Relaxed structures from a DFT study of RuCp2 adsorbed on hydroxylated wurtzite ZnO(10-10), with 3.0 terminal OH, 3.0 bridging OH and 3.0 H2O per nm²

They can include metastable forms and reference structures, such as a clean host or a free molecule. Learned potentials proposed many of the starting structures, and made any amorphous part.

A slab (C10H42O80RuZn64), relaxed in r2SCAN+rVV10 with the first 88 atoms held:
197
Lattice="12.9027 0 0 0 10.3924 0 0 0 35" pbc="T T F"
H 1.854 4.167 5.003
H 8.318 4.17 5.008
H 1.847 9.373 5
H 8.319 9.37 5.009
H 6.069 4.037 5.57
H 12.515 4.037 5.569
H 6.075 9.238 5.571
H 12.517 9.236 5.568
O 1.286 4.003 5.761
O 5.088 4.026 5.765
O 7.744 4.007 5.762
O 11.533 4.026 5.764
O 1.282 9.206 5.76
O 5.092 9.226 5.764
O 7.747 9.205 5.763
O 11.533 9.224 5.76
H 4.942 3.122 6.176
H 11.389 3.121 6.174
H 4.946 8.321 6.171
H 11.388 8.32 6.169
H 1.544 2.453 6.562
H 7.999 2.456 6.565
H 1.546 7.647 6.561
H 8.002 7.651 6.565
O 4.84 1.925 7.349
O 11.291 1.925 7.347
Zn 1.596 5.087 7.326
Zn 8.048 5.091 7.327
O 4.841 7.121 7.347
O 11.292 7.121 7.347
Zn 1.595 10.286 7.326
Zn 8.048 10.287 7.33
Zn 4.858 0.016 7.388
Zn 11.307 0.016 7.384
O 1.598 1.899 7.387
O 8.049 1.902 7.389
Zn 4.857 5.213 7.388
Zn 11.308 5.212 7.388
O 1.599 7.095 7.386
O 8.051 7.097 7.39
Zn 3.285 2.573 8.286
Zn 6.37 2.577 8.334
Zn 9.738 2.574 8.288
Zn 12.822 2.575 8.333
O 3.223 4.545 8.29
O 9.675 4.546 8.292
Zn 3.287 7.769 8.285
Zn 6.372 7.772 8.333
Zn 9.739 7.77 8.288
Zn 12.823 7.772 8.332
O 3.223 9.742 8.289
O 9.676 9.742 8.292
O 0.008 4.541 8.365
O 6.46 4.542 8.366
O 0.007 9.737 8.365
O 6.46 9.737 8.367
O 3.217 1.942 10.145
O 9.669 1.943 10.146
O 3.217 7.139 10.144
O 9.669 7.139 10.147
O 0 1.941 10.18
O 6.451 1.942 10.181
Zn 0.002 5.164 10.217
Zn 3.221 5.161 10.169
Zn 6.453 5.164 10.218
Zn 9.673 5.161 10.171
O 0 7.138 10.18
O 6.451 7.138 10.181
Zn 0.001 10.359 10.217
Zn 3.221 10.357 10.169
Zn 6.452 10.36 10.218
Zn 9.673 10.357 10.171
Zn 1.617 2.58 11.08
Zn 4.825 2.575 11.082
Zn 8.068 2.58 11.08
Zn 11.278 2.576 11.082
O 1.624 4.546 11.136
O 4.824 4.545 11.131
O 8.075 4.546 11.136
O 11.277 4.545 11.132
Zn 1.617 7.777 11.079
Zn 4.826 7.771 11.081
Zn 8.068 7.777 11.08
Zn 11.279 7.772 11.082
O 1.623 9.742 11.136
O 4.824 9.74 11.131
O 8.075 9.743 11.136
O 11.276 9.74 11.132
O 8.05 1.961 12.949
O 1.596 1.963 12.952
O 4.838 1.96 12.956
O 11.299 1.96 12.958
Zn 1.607 5.192 12.989
Zn 4.835 5.182 12.985
Zn 8.06 5.191 12.987
Zn 11.298 5.183 12.986
O 1.596 7.16 12.952
O 4.84 7.154 12.954
O 8.052 7.159 12.95
O 11.3 7.156 12.959
Zn 1.608 10.386 12.99
Zn 4.839 10.38 12.983
Zn 8.061 10.385 12.989
Zn 11.296 10.379 12.985
Zn 0 2.58 13.922
Zn 3.213 2.583 13.879
Zn 6.449 2.58 13.908
Zn 9.669 2.582 13.871
O 0.005 4.559 13.937
O 3.216 4.556 13.909
O 6.453 4.556 13.92
O 9.674 4.554 13.897
Zn 0.001 7.776 13.926
Zn 3.215 7.781 13.876
Zn 6.448 7.776 13.907
Zn 9.671 7.779 13.872
O 0.003 9.755 13.932
O 3.222 9.754 13.904
O 6.453 9.753 13.923
O 9.675 9.751 13.901
O 3.202 1.962 15.727
O 9.659 1.954 15.718
Zn 9.746 5.191 15.741
O 3.208 7.156 15.72
O 9.661 7.155 15.72
Zn 9.753 10.382 15.748
O 6.449 1.958 15.781
O 12.901 1.964 15.802
Zn 3.292 5.195 15.755
Zn 6.384 5.189 15.777
Zn 12.838 5.193 15.796
O 0.003 7.164 15.806
O 6.45 7.16 15.782
Zn 3.3 10.389 15.751
Zn 6.383 10.378 15.783
Zn 12.839 10.382 15.792
Zn 4.82 2.634 16.682
Zn 11.26 2.631 16.69
O 1.617 4.521 16.724
O 4.834 4.54 16.719
O 8.068 4.512 16.685
O 11.28 4.538 16.722
Zn 4.82 7.824 16.691
Zn 11.262 7.821 16.704
O 1.622 9.711 16.694
O 4.833 9.734 16.735
O 8.071 9.708 16.69
O 11.285 9.733 16.735
Zn 1.617 2.508 16.778
Zn 8.069 2.506 16.753
Zn 1.629 7.707 16.783
Zn 8.071 7.703 16.757
H 8.113 5.069 17.509
H 1.693 10.262 17.52
H 8.12 10.263 17.514
H 1.657 5.049 17.559
H 4.772 0.558 17.91
H 11.164 0.551 17.917
H 4.745 5.731 17.892
H 11.155 5.713 17.883
O 1.985 1.411 18.317
O 8.372 1.425 18.32
O 4.612 1.462 18.311
O 11.013 1.457 18.316
O 4.588 6.633 18.302
O 8.36 6.612 18.318
O 11.009 6.615 18.303
O 1.97 6.668 18.361
H 3.621 1.459 18.48
H 10.028 1.466 18.508
H 3.587 6.648 18.454
H 10.028 6.633 18.502
H 12.616 9.188 18.861
H 1.45 1.453 19.115
H 7.797 1.582 19.073
H 7.79 6.783 19.072
H 1.608 7.047 19.173
H 3.544 9.221 19.164
C 12.609 9.164 19.942
C 3.399 9.217 20.235
H 12.563 6.976 20.403
H 12.498 0.942 20.475
H 3.314 1.004 20.74
H 3.432 7.036 20.747
C 12.588 7.993 20.761
C 12.554 10.306 20.798
C 3.337 8.06 21.072
C 3.278 10.37 21.069
Ru 1.463 9.171 21.256
C 12.522 8.413 22.124
C 12.501 9.841 22.147
C 3.174 8.499 22.421
C 3.138 9.927 22.419
H 12.446 0.068 23.029
H 12.486 7.764 22.986
H 3.027 0.167 23.285
H 3.096 7.863 23.289

A slab (C10H42O80RuZn64), relaxed in r2SCAN+rVV10 with the first 88 atoms held:
197
Lattice="12.9027 0 0 0 10.3924 0 0 0 35" pbc="T T F"
H 1.854 4.167 5.003
H 8.318 4.17 5.008
H 1.847 9.373 5
H 8.319 9.37 5.009
H 6.069 4.037 5.57
H 12.515 4.037 5.569
H 6.075 9.238 5.571
H 12.517 9.236 5.568
O 1.286 4.003 5.761
O 5.088 4.026 5.765
O 7.744 4.007 5.762
O 11.533 4.026 5.764
O 1.282 9.206 5.76
O 5.092 9.226 5.764
O 7.747 9.205 5.763
O 11.533 9.224 5.76
H 4.942 3.122 6.176
H 11.389 3.121 6.174
H 4.946 8.321 6.171
H 11.388 8.32 6.169
H 1.544 2.453 6.562
H 7.999 2.456 6.565
H 1.546 7.647 6.561
H 8.002 7.651 6.565
O 4.84 1.925 7.349
O 11.291 1.925 7.347
Zn 1.596 5.087 7.326
Zn 8.048 5.091 7.327
O 4.841 7.121 7.347
O 11.292 7.121 7.347
Zn 1.595 10.286 7.326
Zn 8.048 10.287 7.33
Zn 4.858 0.016 7.388
Zn 11.307 0.016 7.384
O 1.598 1.899 7.387
O 8.049 1.902 7.389
Zn 4.857 5.213 7.388
Zn 11.308 5.212 7.388
O 1.599 7.095 7.386
O 8.051 7.097 7.39
Zn 3.285 2.573 8.286
Zn 6.37 2.577 8.334
Zn 9.738 2.574 8.288
Zn 12.822 2.575 8.333
O 3.223 4.545 8.29
O 9.675 4.546 8.292
Zn 3.287 7.769 8.285
Zn 6.372 7.772 8.333
Zn 9.739 7.77 8.288
Zn 12.823 7.772 8.332
O 3.223 9.742 8.289
O 9.676 9.742 8.292
O 0.008 4.541 8.365
O 6.46 4.542 8.366
O 0.007 9.737 8.365
O 6.46 9.737 8.367
O 3.217 1.942 10.145
O 9.669 1.943 10.146
O 3.217 7.139 10.144
O 9.669 7.139 10.147
O 0 1.941 10.18
O 6.451 1.942 10.181
Zn 0.002 5.164 10.217
Zn 3.221 5.161 10.169
Zn 6.453 5.164 10.218
Zn 9.673 5.161 10.171
O 0 7.138 10.18
O 6.451 7.138 10.181
Zn 0.001 10.359 10.217
Zn 3.221 10.357 10.169
Zn 6.452 10.36 10.218
Zn 9.673 10.357 10.171
Zn 1.617 2.58 11.08
Zn 4.825 2.575 11.082
Zn 8.068 2.58 11.08
Zn 11.278 2.576 11.082
O 1.624 4.546 11.136
O 4.824 4.545 11.131
O 8.075 4.546 11.136
O 11.277 4.545 11.132
Zn 1.617 7.777 11.079
Zn 4.826 7.771 11.081
Zn 8.068 7.777 11.08
Zn 11.279 7.772 11.082
O 1.623 9.742 11.136
O 4.824 9.74 11.131
O 8.075 9.743 11.136
O 11.276 9.74 11.132
O 1.598 1.962 12.95
O 4.844 1.961 12.958
O 8.046 1.963 12.954
O 11.29 1.96 12.954
Zn 1.609 5.191 12.988
Zn 4.844 5.183 12.985
Zn 8.057 5.189 12.99
Zn 11.289 5.183 12.985
O 1.6 7.16 12.952
O 4.845 7.155 12.957
O 8.046 7.158 12.953
O 11.293 7.154 12.955
Zn 1.611 10.386 12.989
Zn 4.841 10.381 12.982
Zn 8.058 10.386 12.99
Zn 11.294 10.381 12.981
Zn 3.216 2.584 13.872
Zn 6.449 2.581 13.922
Zn 9.666 2.585 13.876
Zn 12.898 2.582 13.908
O 0.002 4.558 13.924
O 3.222 4.557 13.903
O 6.453 4.559 13.936
O 9.67 4.557 13.907
Zn 3.22 7.779 13.876
Zn 6.45 7.774 13.924
Zn 9.666 7.776 13.877
Zn 12.899 7.775 13.911
O 9.675 9.749 13.893
O 0.004 9.752 13.922
O 3.224 9.752 13.905
O 6.45 9.753 13.927
O 3.202 1.957 15.719
O 9.66 1.962 15.722
Zn 3.301 5.196 15.748
O 9.66 7.15 15.723
O 3.213 7.161 15.726
Zn 9.762 10.39 15.734
O 6.441 1.964 15.803
O 12.892 1.962 15.781
Zn 6.387 5.19 15.797
Zn 9.745 5.185 15.757
Zn 12.829 5.188 15.783
O 6.448 7.163 15.804
O 12.896 7.16 15.788
Zn 3.304 10.384 15.751
Zn 6.385 10.381 15.785
Zn 12.836 10.382 15.779
Zn 1.611 2.511 16.745
Zn 4.803 2.637 16.69
Zn 11.265 2.631 16.696
O 1.618 4.517 16.686
O 4.83 4.544 16.737
O 8.067 4.505 16.708
O 11.284 4.54 16.735
Zn 4.816 7.827 16.711
Zn 11.263 7.825 16.695
O 1.619 9.711 16.689
O 4.835 9.741 16.747
O 8.081 9.706 16.661
O 11.287 9.734 16.728
Zn 8.068 2.504 16.773
Zn 1.617 7.703 16.754
Zn 8.078 7.706 16.777
H 1.663 5.069 17.511
H 8.117 5.064 17.532
H 1.656 10.265 17.512
H 8.168 10.298 17.466
H 11.218 0.543 17.902
H 4.686 0.566 17.931
H 4.717 5.738 17.922
H 11.19 5.744 17.917
O 1.883 1.432 18.322
O 8.444 1.365 18.276
O 11.062 1.441 18.32
O 4.516 1.472 18.319
O 1.909 6.625 18.326
O 4.561 6.642 18.328
O 8.396 6.599 18.321
O 11.035 6.647 18.324
H 10.069 1.435 18.486
H 3.529 1.477 18.498
H 3.578 6.649 18.515
H 10.045 6.65 18.501
H 6.406 9.536 18.714
H 7.892 1.344 19.071
H 1.29 1.598 19.06
H 1.319 6.782 19.068
H 7.884 6.841 19.1
C 6.717 9.262 19.712
H 8.952 9.501 19.675
H 6.274 2.698 19.826
C 8.057 9.243 20.222
H 4.769 8.74 20.676
C 6.465 2.351 20.83
C 5.84 8.842 20.756
H 8.685 2.564 21.065
Ru 6.87 0.27 21.377
H 4.411 1.828 21.534
C 7.733 2.279 21.488
C 8.001 8.808 21.581
C 5.467 1.894 21.742
C 6.632 8.563 21.911
H 8.845 8.683 22.241
C 7.516 1.78 22.808
H 6.262 8.222 22.865
C 6.115 1.546 22.967
H 8.276 1.615 23.556
H 5.633 1.169 23.855

A slab (C10H42O80RuZn64), relaxed in r2SCAN+rVV10 with the first 88 atoms held:
197
Lattice="12.9027 0 0 0 10.3924 0 0 0 35" pbc="T T F"
H 1.854 4.167 5.003
H 8.318 4.17 5.008
H 1.847 9.373 5
H 8.319 9.37 5.009
H 6.069 4.037 5.57
H 12.515 4.037 5.569
H 6.075 9.238 5.571
H 12.517 9.236 5.568
O 1.286 4.003 5.761
O 5.088 4.026 5.765
O 7.744 4.007 5.762
O 11.533 4.026 5.764
O 1.282 9.206 5.76
O 5.092 9.226 5.764
O 7.747 9.205 5.763
O 11.533 9.224 5.76
H 4.942 3.122 6.176
H 11.389 3.121 6.174
H 4.946 8.321 6.171
H 11.388 8.32 6.169
H 1.544 2.453 6.562
H 7.999 2.456 6.565
H 1.546 7.647 6.561
H 8.002 7.651 6.565
O 4.84 1.925 7.349
O 11.291 1.925 7.347
Zn 1.596 5.087 7.326
Zn 8.048 5.091 7.327
O 4.841 7.121 7.347
O 11.292 7.121 7.347
Zn 1.595 10.286 7.326
Zn 8.048 10.287 7.33
Zn 4.858 0.016 7.388
Zn 11.307 0.016 7.384
O 1.598 1.899 7.387
O 8.049 1.902 7.389
Zn 4.857 5.213 7.388
Zn 11.308 5.212 7.388
O 1.599 7.095 7.386
O 8.051 7.097 7.39
Zn 3.285 2.573 8.286
Zn 6.37 2.577 8.334
Zn 9.738 2.574 8.288
Zn 12.822 2.575 8.333
O 3.223 4.545 8.29
O 9.675 4.546 8.292
Zn 3.287 7.769 8.285
Zn 6.372 7.772 8.333
Zn 9.739 7.77 8.288
Zn 12.823 7.772 8.332
O 3.223 9.742 8.289
O 9.676 9.742 8.292
O 0.008 4.541 8.365
O 6.46 4.542 8.366
O 0.007 9.737 8.365
O 6.46 9.737 8.367
O 3.217 1.942 10.145
O 9.669 1.943 10.146
O 3.217 7.139 10.144
O 9.669 7.139 10.147
O 0 1.941 10.18
O 6.451 1.942 10.181
Zn 0.002 5.164 10.217
Zn 3.221 5.161 10.169
Zn 6.453 5.164 10.218
Zn 9.673 5.161 10.171
O 0 7.138 10.18
O 6.451 7.138 10.181
Zn 0.001 10.359 10.217
Zn 3.221 10.357 10.169
Zn 6.452 10.36 10.218
Zn 9.673 10.357 10.171
Zn 1.617 2.58 11.08
Zn 4.825 2.575 11.082
Zn 8.068 2.58 11.08
Zn 11.278 2.576 11.082
O 1.624 4.546 11.136
O 4.824 4.545 11.131
O 8.075 4.546 11.136
O 11.277 4.545 11.132
Zn 1.617 7.777 11.079
Zn 4.826 7.771 11.081
Zn 8.068 7.777 11.08
Zn 11.279 7.772 11.082
O 1.623 9.742 11.136
O 4.824 9.74 11.131
O 8.075 9.743 11.136
O 11.276 9.74 11.132
O 1.594 1.963 12.952
O 4.841 1.957 12.952
O 8.05 1.962 12.95
O 11.296 1.96 12.957
Zn 1.606 5.191 12.99
Zn 4.84 5.185 12.982
Zn 8.061 5.19 12.989
Zn 11.295 5.184 12.985
O 1.595 7.16 12.953
O 4.84 7.157 12.956
O 8.049 7.159 12.952
O 11.296 7.156 12.958
Zn 1.606 10.386 12.991
Zn 4.838 10.377 12.984
Zn 8.059 10.386 12.988
Zn 11.295 10.379 12.985
Zn 3.217 2.585 13.868
Zn 6.447 2.58 13.908
Zn 9.668 2.585 13.871
Zn 12.9 2.581 13.921
O 0.002 4.559 13.933
O 3.222 4.558 13.9
O 6.453 4.558 13.924
O 9.675 4.557 13.905
Zn 3.215 7.779 13.878
Zn 6.447 7.776 13.913
Zn 9.669 7.777 13.875
Zn 12.901 7.777 13.922
O 9.673 9.75 13.9
O 0.001 9.755 13.935
O 3.219 9.751 13.904
O 6.452 9.752 13.923
O 3.217 1.956 15.71
O 9.652 1.957 15.717
Zn 3.301 5.194 15.745
O 3.207 7.159 15.726
O 9.662 7.155 15.724
Zn 9.746 10.384 15.744
O 6.443 1.962 15.781
O 12.897 1.967 15.801
Zn 6.381 5.186 15.783
Zn 9.756 5.19 15.751
Zn 12.836 5.188 15.794
O 6.444 7.158 15.79
O 12.897 7.162 15.801
Zn 3.301 10.385 15.752
Zn 6.379 10.382 15.781
Zn 12.836 10.386 15.796
Zn 8.062 2.509 16.748
Zn 4.815 2.631 16.694
Zn 11.254 2.626 16.695
O 1.625 4.514 16.686
O 4.832 4.54 16.732
O 8.071 4.515 16.688
O 11.285 4.537 16.742
Zn 4.813 7.826 16.701
Zn 11.264 7.83 16.702
O 1.618 9.715 16.702
O 4.834 9.734 16.733
O 8.067 9.708 16.688
O 11.278 9.74 16.736
Zn 1.633 2.506 16.755
Zn 1.619 7.708 16.774
Zn 8.069 7.701 16.756
H 1.686 5.075 17.508
H 8.117 5.069 17.512
H 1.681 10.275 17.523
H 8.106 10.264 17.512
H 11.126 0.537 17.893
H 4.755 0.554 17.918
H 4.739 5.738 17.91
H 11.181 5.75 17.934
O 1.984 1.427 18.304
O 8.331 1.426 18.322
O 10.975 1.44 18.306
O 4.595 1.456 18.321
O 1.955 6.613 18.318
O 4.594 6.639 18.325
O 8.37 6.621 18.326
O 11.022 6.655 18.329
H 3.594 1.459 18.475
H 9.991 1.456 18.496
H 3.608 6.648 18.515
H 10.038 6.662 18.516
H 12.859 3.725 18.739
H 7.736 1.589 19.058
H 1.504 1.677 19.109
H 1.377 6.694 19.082
H 7.786 6.784 19.071
H 12.842 0.129 19.737
H 2.467 3.864 19.775
C 0.222 3.964 19.758
C 1.543 4.042 20.307
H 11.123 4.332 20.68
C 0.101 0.441 20.757
C 12.195 4.294 20.788
H 2.327 0.328 20.991
C 1.362 0.547 21.423
Ru 0.408 2.515 21.379
H 10.925 0.841 21.47
C 11.983 0.815 21.68
C 1.424 4.423 21.678
C 0.035 4.577 21.975
H 2.241 4.572 22.366
C 1.118 0.985 22.76
C 12.61 1.149 22.92
H 12.522 4.862 22.929
H 1.867 1.158 23.517
H 12.108 1.471 23.819
